Relaxed structures from a DFT study of interstitial H in amorphous In-Ga-Zn oxide (In:Ga:Zn = 1:1:2)

They can include metastable forms and reference structures, such as a clean host or a free molecule. Learned potentials proposed many of the starting structures, and made any amorphous part.

A periodic cell (Ga18HIn18O90Zn36, charge +1), relaxed in r2SCAN:
163
Lattice="12.8336 0 0 0 12.8336 0 0 0 12.8336" pbc="T T T"
O 2.201 12.59 0.012
O 3.043 7.194 0.072
Zn 4.886 7.902 0.09
O 7.842 9.339 0.06
Zn 5.723 12.323 0.085
O 11.453 5.329 0.173
O 8.103 5.901 0.199
Zn 11.793 1.676 0.515
O 7.607 12.688 0.688
Zn 8.136 7.619 1.03
Ga 8.294 1.645 1.112
O 12.477 12.726 1.134
O 3.65 2.055 1.172
O 0.622 7.111 1.195
O 10.144 7.833 1.223
Zn 3.065 11.204 1.297
Ga 2.09 1.07 1.359
O 10.116 1.394 1.395
O 0.78 2.392 1.372
O 1.592 10.043 1.357
O 9.948 10.671 1.381
Zn 7.943 10.805 1.404
O 5.558 4.604 1.5
Ga 2.213 6.215 1.465
O 4.865 11.522 1.603
O 5.4 7.793 1.913
In 11.603 6.486 1.966
Zn 4.094 3.574 2.231
In 10.78 12.402 2.256
Zn 10.405 9.198 2.59
O 2.527 4.777 2.654
O 7.845 2.153 2.811
Zn 0.722 3.626 2.829
In 6.287 6.018 2.807
O 2.468 0.037 2.875
O 7.954 7.194 2.9
Zn 1.09 8.801 2.864
O 2.59 7.473 3.026
O 7.088 10.52 3.112
O 12.035 8.421 3.234
O 12.161 4.986 3.279
Ga 4.312 8.14 3.328
Ga 5.361 11.082 3.319
Zn 1.019 11.864 3.586
O 9.224 12.421 3.652
Zn 3.863 0.92 3.926
Zn 6.551 2.956 3.909
O 12.109 12.503 3.895
O 4.635 2.751 4.048
O 4.172 9.828 4.005
O 9.426 9.408 4.295
Ga 8.414 10.941 4.321
In 9.073 1.515 4.44
O 4.839 6.628 4.373
O 1.086 10.137 4.428
O 7.025 4.841 4.462
In 2.888 5.778 4.524
Ga 8.467 7.83 4.526
O 5.243 12.469 4.537
O 0.769 3.321 4.766
O 9.777 6.551 4.946
Zn 11.964 9.498 4.855
Ga 12.582 4.844 5.095
Ga 8.8 5.022 5.216
O 1.05 6.192 5.33
O 9.311 3.327 5.367
Zn 2.745 10.03 5.43
O 7.167 1.568 5.562
O 7.076 7.855 5.702
Ga 11.702 12.597 5.678
O 3.042 1.353 5.785
Ga 6.452 12.761 5.934
O 10.323 0.89 6.031
O 7.716 11.383 5.968
O 11.15 10.869 6.098
H 3.112 0.462 6.206
Zn 1.125 2.128 6.195
In 4.418 2.918 6.244
O 3.68 4.894 6.234
In 6.114 5.925 6.273
O 12.133 8.23 6.362
O 2.726 8.264 6.406
O 0.399 0.342 6.565
Zn 10.765 6.764 6.64
Ga 1 7.527 6.584
O 11.654 4.979 6.66
O 2.891 11.62 6.69
Zn 7.872 2.954 6.847
O 8.135 5.38 6.926
Zn 7.04 9.295 6.983
O 6.1 3.772 7.094
Zn 9.402 11.293 7.179
O 5.144 9.7 7.305
Zn 11.881 9.811 7.568
O 5.642 12.651 7.593
Ga 4.109 8.208 7.699
Ga 4.371 11.307 7.724
Ga 1.37 12.116 7.747
O 1.365 3.328 7.772
O 8.733 9.605 7.763
Zn 10.389 1.553 7.864
Zn 2.803 4.664 7.951
O 5.311 6.856 7.985
Zn 12.475 4.112 8.21
O 0.72 10.521 8.223
O 0.76 6.928 8.287
O 3.936 2.881 8.373
O 8.967 2.856 8.442
O 10.218 12.454 8.447
O 10.067 6.774 8.484
In 8.929 5.014 8.824
O 11.76 2.346 8.981
O 1.682 0.381 9.231
Zn 2.28 2.296 9.185
In 5.679 3.545 9.253
O 3.26 8.45 9.327
O 11.458 9.149 9.322
In 9.274 8.691 9.499
O 4.062 11.549 9.528
O 2.938 5.556 9.647
Ga 2.012 7.141 9.591
O 6.706 1.788 9.731
In 11.816 7.07 9.703
O 7.049 5.012 9.846
Zn 6.168 6.816 9.844
In 5.785 12.81 9.816
O 12.366 5.051 10.025
Zn 12.779 1.069 10.059
O 7.23 8.451 10.06
Zn 0.179 10.207 10.076
Ga 10.495 12.079 10.188
In 8.531 2.36 10.581
Zn 11.357 3.492 10.64
Zn 3.598 9.938 10.579
O 9.594 4.241 10.742
O 12.276 12.089 10.709
Zn 2.811 0.065 10.932
O 0.797 7.303 10.984
O 9.57 10.633 10.958
O 9.585 0.635 11.088
O 2.478 2.147 11.104
O 10.146 7.531 11.128
O 6.788 11.458 11.074
O 1.792 10.222 11.261
O 4.968 3.772 11.37
Ga 6.721 9.606 11.386
O 4.71 0.424 11.594
In 3.614 5.419 11.604
O 12.436 2.277 11.662
O 5.435 6.458 11.663
Zn 8.445 12.111 11.836
O 4.954 9.511 11.88
Zn 0.177 5.604 11.954
Zn 9.785 5.753 12.126
Zn 4.205 2.202 12.152
Zn 1.282 3.043 12.323
O 12.279 9.618 12.292
In 6.639 4.643 12.426
In 10.266 9.242 12.448
O 7.708 2.708 12.543
In 1.307 8.57 12.608
In 0.404 11.432 12.625
O 1.888 4.847 12.679

A periodic cell (Ga18HIn18O90Zn36, charge +1), relaxed in HSE06:
163
Lattice="12.8336 0 0 0 12.8336 0 0 0 12.8336" pbc="T T T"
O 2.192 12.594 0.018
O 3.032 7.191 0.057
Zn 4.876 7.894 0.084
O 7.845 9.336 0.062
Zn 5.726 12.348 0.113
O 11.454 5.34 0.17
O 8.097 5.894 0.171
Zn 11.81 1.663 0.516
O 7.611 12.687 0.685
Zn 8.152 7.6 1.022
Ga 8.3 1.643 1.115
O 12.464 12.706 1.132
O 3.655 2.068 1.161
O 0.624 7.107 1.176
O 10.154 7.833 1.221
O 1.601 10.035 1.339
Zn 3.061 11.213 1.285
Ga 2.111 1.077 1.361
O 10.117 1.382 1.378
O 0.793 2.384 1.369
O 9.952 10.671 1.389
Zn 7.949 10.796 1.408
O 5.592 4.593 1.545
Ga 2.216 6.226 1.457
O 4.859 11.527 1.616
In 11.615 6.493 1.948
O 5.376 7.777 1.914
Zn 4.098 3.574 2.24
In 10.77 12.405 2.252
O 2.534 4.792 2.646
Zn 10.403 9.193 2.593
O 7.853 2.136 2.817
Zn 0.712 3.631 2.819
In 6.272 6.037 2.831
O 2.469 0.059 2.883
O 7.936 7.202 2.899
Zn 1.095 8.821 2.857
O 2.584 7.477 3.019
O 7.085 10.536 3.115
O 12.043 8.435 3.227
O 12.163 5.006 3.267
Ga 4.301 8.141 3.327
Ga 5.36 11.082 3.326
Zn 1.009 11.893 3.589
O 9.229 12.422 3.657
Zn 6.567 2.972 3.901
O 12.088 12.492 3.892
Zn 3.876 0.914 3.95
O 4.179 9.824 4.007
O 4.649 2.747 4.055
O 9.408 9.406 4.286
Ga 8.414 10.945 4.318
O 4.826 6.637 4.377
O 1.102 10.158 4.42
In 9.059 1.499 4.457
O 7.023 4.86 4.469
In 2.887 5.787 4.512
Ga 8.463 7.828 4.52
O 5.249 12.458 4.554
O 0.743 3.312 4.751
O 9.764 6.552 4.949
Zn 11.996 9.501 4.859
Ga 12.586 4.847 5.08
Ga 8.801 5.02 5.207
O 9.291 3.323 5.338
O 1.058 6.189 5.322
Zn 2.749 10.035 5.437
O 7.171 1.553 5.575
O 7.087 7.843 5.711
Ga 11.693 12.595 5.676
O 3.06 1.366 5.804
O 10.329 0.898 6.03
O 7.724 11.383 5.965
Ga 6.456 12.753 5.95
O 11.153 10.867 6.101
H 3.126 0.483 6.228
Zn 1.123 2.134 6.187
In 4.413 2.949 6.233
O 3.64 4.886 6.216
In 6.146 5.931 6.294
O 12.145 8.226 6.359
O 2.717 8.269 6.417
O 0.405 0.334 6.54
O 11.665 4.98 6.643
Zn 10.767 6.755 6.642
Ga 1.002 7.512 6.584
O 2.898 11.627 6.708
Zn 7.867 2.968 6.836
O 8.15 5.357 6.924
Zn 7.034 9.283 6.994
O 6.089 3.786 7.081
Zn 9.402 11.276 7.186
O 5.136 9.7 7.321
Zn 11.897 9.802 7.566
O 5.659 12.631 7.612
Ga 4.104 8.206 7.699
Ga 4.372 11.308 7.74
Ga 1.367 12.126 7.74
O 1.364 3.321 7.772
O 8.72 9.602 7.791
Zn 10.37 1.542 7.878
Zn 2.793 4.665 7.951
O 5.311 6.861 7.975
Zn 12.476 4.109 8.205
O 0.711 10.543 8.232
O 0.756 6.926 8.285
O 3.947 2.909 8.367
O 8.944 2.85 8.446
O 10.063 6.757 8.493
O 10.216 12.442 8.454
In 8.926 5 8.824
O 11.753 2.347 8.975
O 1.672 0.388 9.224
Zn 2.303 2.282 9.169
In 5.688 3.541 9.248
O 3.251 8.445 9.321
O 11.456 9.137 9.317
In 9.278 8.681 9.505
O 4.063 11.558 9.54
O 2.931 5.568 9.647
Ga 2 7.145 9.59
O 6.688 1.787 9.749
In 11.809 7.07 9.702
O 7.043 5.011 9.806
In 5.793 12.799 9.829
Zn 6.178 6.81 9.856
O 12.353 5.062 10.022
Zn 12.77 1.071 10.062
O 7.246 8.44 10.075
Zn 0.17 10.218 10.079
Ga 10.487 12.079 10.194
In 8.511 2.362 10.586
Zn 11.359 3.492 10.628
Zn 3.596 9.931 10.576
O 9.585 4.222 10.732
O 12.265 12.093 10.721
Zn 2.814 0.069 10.934
O 0.786 7.316 10.976
O 9.582 10.632 10.973
O 9.559 0.638 11.066
O 2.487 2.139 11.095
O 10.152 7.542 11.128
O 6.798 11.448 11.056
O 1.788 10.221 11.268
O 4.979 3.781 11.375
Ga 6.731 9.604 11.387
O 4.722 0.418 11.6
In 3.612 5.416 11.588
O 12.437 2.284 11.662
O 5.429 6.436 11.673
Zn 8.442 12.106 11.832
O 4.965 9.495 11.866
Zn 0.182 5.615 11.952
Zn 4.211 2.202 12.137
Zn 9.785 5.741 12.115
Zn 1.291 3.035 12.316
O 12.278 9.625 12.301
In 6.624 4.631 12.469
In 10.274 9.242 12.451
O 7.705 2.708 12.553
In 1.298 8.572 12.601
In 0.404 11.429 12.629
O 1.895 4.845 12.659

A periodic cell (Ga18HIn18O90Zn36, charge -1), relaxed in r2SCAN:
163
Lattice="12.8336 0 0 0 12.8336 0 0 0 12.8336" pbc="T T T"
O 2.229 12.603 0.011
O 11.438 5.409 0.136
O 3.036 7.189 0.09
Zn 4.876 7.904 0.095
O 7.824 9.353 0.079
Zn 5.73 12.364 0.108
O 8.093 5.939 0.204
Zn 11.843 1.716 0.543
O 7.626 12.741 0.704
Ga 8.332 1.686 1.12
O 3.627 2.115 1.124
Zn 8.096 7.644 1.081
O 12.492 12.744 1.106
O 0.63 7.148 1.237
O 10.102 7.873 1.256
O 1.627 10.048 1.346
Zn 3.084 11.238 1.339
Ga 2.123 1.079 1.387
O 10.157 1.426 1.393
O 0.806 2.403 1.404
O 9.927 10.697 1.375
Zn 7.928 10.839 1.412
O 5.505 4.651 1.472
Ga 2.201 6.212 1.497
O 4.903 11.503 1.602
O 5.426 7.793 1.901
In 11.586 6.541 1.95
In 10.821 12.404 2.239
Zn 4.107 3.548 2.296
Zn 10.345 9.238 2.64
O 2.504 4.78 2.695
O 7.924 2.251 2.799
In 6.279 5.984 2.828
O 2.515 0.001 2.87
Zn 0.721 3.67 2.889
Zn 1.095 8.828 2.864
O 7.911 7.219 2.953
O 2.61 7.504 3.028
O 7.113 10.604 3.129
O 12.144 5.04 3.201
O 12.019 8.521 3.22
Ga 4.342 8.155 3.318
Ga 5.382 11.158 3.358
O 9.3 12.541 3.636
Zn 1.089 11.876 3.664
O 12.126 12.364 3.899
O 4.682 2.765 4.013
Zn 6.566 2.841 3.961
O 4.228 9.839 4.018
Zn 3.765 0.887 4.207
In 9.311 1.709 4.348
O 9.342 9.487 4.315
Ga 8.424 11.104 4.331
O 7.083 4.793 4.448
O 4.847 6.624 4.354
O 1.146 10.12 4.455
O 5.333 12.556 4.54
O 10.018 3.692 4.598
In 2.827 5.846 4.58
Ga 8.43 7.886 4.573
O 0.204 3.026 4.664
Ga 11.829 4.38 4.935
Zn 12.002 9.571 4.859
O 9.751 6.63 4.969
Ga 8.864 5.009 5.081
O 0.98 6.031 5.367
O 7.53 1.76 5.533
Zn 2.793 9.96 5.476
O 2.833 1.58 5.711
Ga 11.717 12.618 5.679
O 7.106 7.732 5.822
O 7.791 11.664 5.938
Ga 6.456 0.196 6.027
O 10.491 1.1 5.98
Zn 1.073 2.159 6.12
O 11.106 10.906 6.108
O 3.734 4.959 6.246
In 4.313 2.88 6.277
In 6.066 5.836 6.259
O 12.137 8.259 6.343
O 2.724 8.15 6.391
H 5.341 1.339 6.498
Ga 0.954 7.402 6.522
O 0.405 0.306 6.565
Zn 10.799 6.794 6.615
O 11.502 4.944 6.677
O 2.986 11.485 6.722
O 8.264 5.017 6.828
Zn 7.722 3.003 7.006
Zn 6.985 9.141 7.146
O 5.999 3.863 7.167
Zn 9.316 11.333 7.166
O 5.129 9.598 7.332
Zn 11.917 9.85 7.541
O 1.331 3.372 7.745
Ga 4.076 8.127 7.704
Ga 1.487 12.138 7.668
O 8.691 9.624 7.753
Ga 4.466 11.262 7.753
O 5.976 12.315 7.779
Zn 10.423 1.555 7.868
Zn 2.785 4.685 7.928
O 5.35 6.838 8.009
Zn 12.464 4.144 8.161
O 0.734 10.578 8.197
O 0.693 6.977 8.29
O 10.196 12.469 8.427
O 8.989 2.821 8.458
O 3.879 2.975 8.461
O 10.02 6.823 8.46
In 9.003 5.001 8.796
O 11.78 2.349 8.997
Zn 2.225 2.303 9.147
O 1.702 0.377 9.213
In 5.634 3.611 9.293
O 3.231 8.437 9.325
O 11.457 9.195 9.308
In 9.277 8.756 9.502
Ga 1.958 7.155 9.581
O 4.052 11.561 9.554
O 6.681 1.844 9.731
O 2.89 5.58 9.652
In 11.785 7.109 9.692
O 7.104 5.035 9.815
Zn 6.203 6.824 9.849
In 5.826 12.807 9.835
O 12.323 5.083 9.993
Zn 0.202 10.268 10.024
Zn 12.815 1.071 10.057
O 7.226 8.495 10.053
Ga 10.491 12.107 10.17
In 8.513 2.388 10.58
Zn 11.376 3.489 10.629
Zn 3.577 9.941 10.557
O 9.613 4.253 10.739
O 12.268 12.102 10.709
Zn 2.842 0.08 10.906
O 0.763 7.317 10.992
O 9.572 10.658 10.957
O 9.568 0.653 11.071
O 2.461 2.15 11.086
O 10.127 7.577 11.124
O 1.767 10.21 11.249
O 6.784 11.472 11.156
O 4.96 3.818 11.387
Ga 6.703 9.619 11.408
O 4.74 0.459 11.597
In 3.592 5.455 11.602
O 5.435 6.475 11.648
O 12.457 2.298 11.67
Zn 0.165 5.591 11.914
O 4.931 9.493 11.859
Zn 8.462 12.131 11.865
Zn 4.188 2.23 12.122
Zn 9.761 5.782 12.105
Zn 1.318 3.034 12.359
O 12.267 9.633 12.361
O 7.723 2.746 12.549
In 6.626 4.668 12.456
In 10.255 9.268 12.473
In 1.292 8.572 12.617
In 0.438 11.436 12.623
O 1.863 4.867 12.677

A periodic cell (Ga18HIn18O90Zn36, charge -1), relaxed in HSE06:
163
Lattice="12.8336 0 0 0 12.8336 0 0 0 12.8336" pbc="T T T"
O 2.216 12.61 0.015
O 11.441 5.416 0.134
O 3.025 7.187 0.075
Zn 4.866 7.896 0.088
O 7.83 9.351 0.083
Zn 5.732 12.374 0.124
O 8.09 5.932 0.175
Zn 11.853 1.704 0.539
O 7.627 12.736 0.701
Ga 8.335 1.681 1.122
O 3.622 2.127 1.115
Zn 8.116 7.623 1.072
O 12.478 12.727 1.102
O 0.63 7.142 1.22
O 10.115 7.869 1.255
O 1.63 10.042 1.331
Zn 3.07 11.258 1.342
Ga 2.129 1.087 1.387
O 10.153 1.407 1.371
O 0.809 2.401 1.399
O 9.933 10.692 1.386
Zn 7.935 10.83 1.42
O 5.537 4.646 1.508
Ga 2.207 6.23 1.494
O 4.894 11.509 1.611
In 11.597 6.54 1.937
O 5.408 7.781 1.9
In 10.811 12.405 2.235
Zn 4.11 3.55 2.296
Zn 10.345 9.228 2.647
O 2.507 4.796 2.687
O 7.932 2.231 2.804
In 6.267 6.002 2.85
O 2.508 0.017 2.872
Zn 0.714 3.683 2.88
Zn 1.097 8.843 2.858
O 7.899 7.221 2.95
O 2.608 7.511 3.015
O 7.109 10.624 3.134
O 12.124 5.044 3.198
O 12.025 8.524 3.217
Ga 4.333 8.16 3.312
Ga 5.38 11.162 3.36
O 9.305 12.539 3.641
Zn 1.074 11.902 3.672
O 12.105 12.362 3.894
O 4.692 2.766 4.008
Zn 6.576 2.853 3.957
O 4.234 9.838 4.016
Zn 3.774 0.898 4.214
O 9.318 9.481 4.309
Ga 8.421 11.107 4.334
In 9.294 1.69 4.365
O 4.836 6.636 4.351
O 1.158 10.137 4.447
O 7.075 4.806 4.458
O 0.195 3.022 4.647
O 9.99 3.679 4.59
In 2.842 5.845 4.57
Ga 8.421 7.878 4.571
O 5.33 12.549 4.55
Ga 11.794 4.345 4.911
Zn 12.032 9.566 4.863
O 9.734 6.625 4.976
Ga 8.854 5.007 5.085
O 1.023 6.057 5.365
O 7.525 1.757 5.539
Zn 2.799 9.972 5.48
O 2.844 1.607 5.711
Ga 11.707 12.613 5.675
O 7.103 7.712 5.821
O 7.797 11.675 5.938
Ga 6.455 0.193 6.027
O 10.49 1.099 5.981
Zn 1.077 2.165 6.106
O 11.108 10.901 6.108
O 3.749 4.959 6.233
In 4.324 2.89 6.277
In 6.065 5.833 6.276
O 12.152 8.253 6.343
O 2.726 8.179 6.417
O 0.413 0.295 6.532
H 5.345 1.355 6.497
Ga 0.972 7.409 6.528
O 11.516 4.933 6.647
Zn 10.811 6.777 6.608
O 2.983 11.488 6.741
O 8.272 5.002 6.832
Zn 7.715 3.002 7.009
O 5.998 3.873 7.175
Zn 6.978 9.101 7.164
Zn 9.312 11.312 7.174
O 5.132 9.614 7.362
Zn 11.924 9.84 7.541
O 1.34 3.375 7.74
Ga 4.078 8.146 7.718
Ga 1.477 12.146 7.664
O 8.677 9.612 7.778
Ga 4.463 11.276 7.766
O 5.959 12.342 7.784
Zn 10.405 1.541 7.88
Zn 2.795 4.686 7.922
O 5.36 6.864 8.003
Zn 12.471 4.142 8.148
O 0.719 10.598 8.205
O 0.695 6.981 8.29
O 10.192 12.453 8.435
O 8.971 2.812 8.47
O 3.893 2.996 8.461
O 10.025 6.799 8.466
In 8.994 4.99 8.796
O 11.78 2.348 8.984
Zn 2.247 2.293 9.126
O 1.69 0.386 9.202
In 5.645 3.603 9.3
O 3.225 8.437 9.333
O 11.453 9.182 9.305
In 9.285 8.743 9.508
O 2.895 5.596 9.648
Ga 1.952 7.159 9.582
O 4.054 11.572 9.565
In 11.783 7.107 9.687
O 6.671 1.84 9.758
O 7.1 5.034 9.786
In 5.831 12.802 9.845
Zn 6.212 6.819 9.863
O 12.32 5.092 9.987
Zn 0.194 10.278 10.028
Zn 12.807 1.071 10.06
O 7.247 8.483 10.071
Ga 10.484 12.103 10.177
In 8.502 2.389 10.589
Zn 11.381 3.491 10.607
Zn 3.578 9.941 10.562
O 9.608 4.237 10.726
O 12.257 12.105 10.719
Zn 2.844 0.086 10.906
O 0.756 7.329 10.986
O 9.582 10.653 10.972
O 9.548 0.653 11.053
O 2.467 2.142 11.076
O 10.138 7.585 11.124
O 6.791 11.465 11.142
O 1.762 10.211 11.258
O 4.969 3.824 11.394
Ga 6.718 9.617 11.41
O 4.749 0.455 11.6
In 3.59 5.452 11.588
O 12.455 2.305 11.666
O 5.428 6.454 11.657
O 4.947 9.48 11.848
Zn 0.17 5.604 11.913
Zn 8.46 12.127 11.862
Zn 4.189 2.227 12.112
Zn 9.766 5.77 12.094
Zn 1.323 3.029 12.349
O 12.267 9.639 12.367
In 6.615 4.658 12.492
In 10.264 9.266 12.478
O 7.724 2.749 12.558
In 1.282 8.575 12.612
In 0.437 11.432 12.629
O 1.871 4.864 12.653

A periodic cell (Ga18In18O90Zn36), relaxed in r2SCAN:
162
Lattice="12.8336 0 0 0 12.8336 0 0 0 12.8336" pbc="T T T"
O 2.236 12.618 0.037
O 11.473 5.389 0.124
O 3.069 7.205 0.082
Zn 4.909 7.93 0.068
O 7.832 9.363 0.056
Zn 5.731 12.371 0.078
O 8.117 5.926 0.197
Zn 11.845 1.713 0.565
O 7.623 12.72 0.685
Zn 8.121 7.646 1.044
Ga 8.326 1.662 1.125
O 3.662 2.107 1.147
O 12.491 12.739 1.127
O 0.65 7.151 1.215
O 10.133 7.856 1.216
O 1.629 10.06 1.34
Zn 3.099 11.23 1.329
Ga 2.143 1.091 1.407
O 10.148 1.422 1.418
O 0.824 2.408 1.413
O 9.943 10.686 1.377
Zn 7.938 10.824 1.4
O 5.545 4.62 1.512
Ga 2.226 6.221 1.482
O 4.909 11.539 1.599
In 11.613 6.513 1.943
O 5.458 7.804 1.879
Zn 4.098 3.563 2.302
In 10.809 12.402 2.25
Zn 10.383 9.211 2.6
O 2.524 4.795 2.699
O 7.885 2.186 2.821
In 6.308 6.005 2.82
Zn 1.094 8.809 2.838
O 2.513 0.026 2.907
Zn 0.747 3.678 2.893
O 7.96 7.207 2.922
O 2.635 7.519 3.005
O 7.124 10.59 3.129
O 12.129 4.992 3.204
O 12.029 8.462 3.213
Ga 4.368 8.17 3.291
Ga 5.398 11.162 3.34
Zn 1.062 11.869 3.628
O 9.28 12.507 3.66
Zn 6.526 2.874 3.914
O 12.12 12.416 3.901
O 4.231 9.856 3.988
O 4.645 2.758 4.064
Zn 3.744 0.882 4.221
O 4.872 6.639 4.336
O 9.406 9.435 4.301
Ga 8.467 11.021 4.321
In 9.258 1.666 4.371
O 7.091 4.776 4.436
O 1.117 10.114 4.413
O 5.348 12.563 4.55
O 10.008 3.624 4.629
In 2.853 5.894 4.572
Ga 8.481 7.838 4.551
O 0.282 3.014 4.683
Zn 11.997 9.525 4.848
Ga 11.838 4.32 4.935
O 9.779 6.571 4.968
Ga 8.871 4.968 5.091
O 1.002 6.048 5.344
Zn 2.766 9.955 5.421
O 7.389 1.695 5.574
Ga 11.722 12.623 5.682
O 7.144 7.711 5.785
Ga 6.577 0.047 5.922
O 2.963 1.487 5.867
O 10.431 1.048 6.001
O 7.821 11.508 5.962
Zn 1.146 2.134 6.135
O 11.151 10.892 6.102
In 4.268 2.966 6.281
O 3.745 5.024 6.273
In 6.092 5.832 6.255
O 12.162 8.24 6.346
O 2.761 8.168 6.36
Ga 0.993 7.403 6.514
O 0.403 0.328 6.581
Zn 10.844 6.758 6.602
O 11.521 4.9 6.669
O 2.923 11.472 6.667
O 8.235 4.979 6.827
Zn 7.732 2.943 7.043
O 5.993 3.769 7.111
Zn 7.025 9.12 7.101
Zn 9.413 11.262 7.181
O 5.187 9.694 7.274
Zn 11.963 9.826 7.543
Ga 4.45 11.348 7.63
O 5.728 12.703 7.559
O 1.366 3.372 7.738
Ga 4.131 8.205 7.66
O 8.728 9.579 7.747
Ga 1.476 12.139 7.682
Zn 10.452 1.533 7.887
Zn 2.769 4.727 7.953
O 5.409 6.911 7.966
Zn 12.481 4.118 8.162
O 0.742 10.585 8.235
O 0.756 6.957 8.278
O 10.059 6.789 8.444
O 10.219 12.451 8.438
O 9.013 2.803 8.459
O 3.894 2.991 8.463
In 9.025 4.986 8.784
O 11.803 2.346 9.006
O 1.728 0.379 9.227
Zn 2.245 2.306 9.153
In 5.645 3.612 9.297
O 3.278 8.489 9.281
O 11.478 9.171 9.302
In 9.304 8.717 9.496
O 4.138 11.566 9.451
O 2.961 5.627 9.649
Ga 2.019 7.2 9.565
O 6.706 1.845 9.715
In 11.828 7.093 9.674
In 5.803 0.012 9.787
O 7.104 5.041 9.752
Zn 6.219 6.833 9.837
O 12.363 5.072 9.992
O 7.251 8.492 10.043
Zn 12.829 1.076 10.081
Zn 0.204 10.255 10.062
Ga 10.514 12.101 10.184
Zn 3.617 9.993 10.514
In 8.535 2.38 10.593
Zn 11.395 3.5 10.646
O 9.62 4.246 10.733
O 12.288 12.111 10.726
Zn 2.816 0.112 10.939
O 0.814 7.332 10.971
O 9.591 10.65 10.956
O 9.588 0.65 11.079
O 2.466 2.176 11.097
O 10.162 7.557 11.113
O 6.801 11.496 11.069
O 1.819 10.245 11.249
O 4.986 3.814 11.397
Ga 6.726 9.642 11.371
O 4.722 0.456 11.57
In 3.622 5.464 11.604
O 5.469 6.474 11.649
O 12.459 2.298 11.691
O 4.954 9.527 11.838
Zn 8.462 12.124 11.84
Zn 0.202 5.614 11.909
Zn 4.195 2.234 12.136
Zn 9.791 5.779 12.104
O 12.304 9.638 12.302
Zn 1.312 3.052 12.371
In 6.64 4.657 12.483
In 10.29 9.261 12.45
O 7.728 2.73 12.559
In 1.337 8.586 12.598
In 0.449 11.448 12.635
O 1.897 4.877 12.683
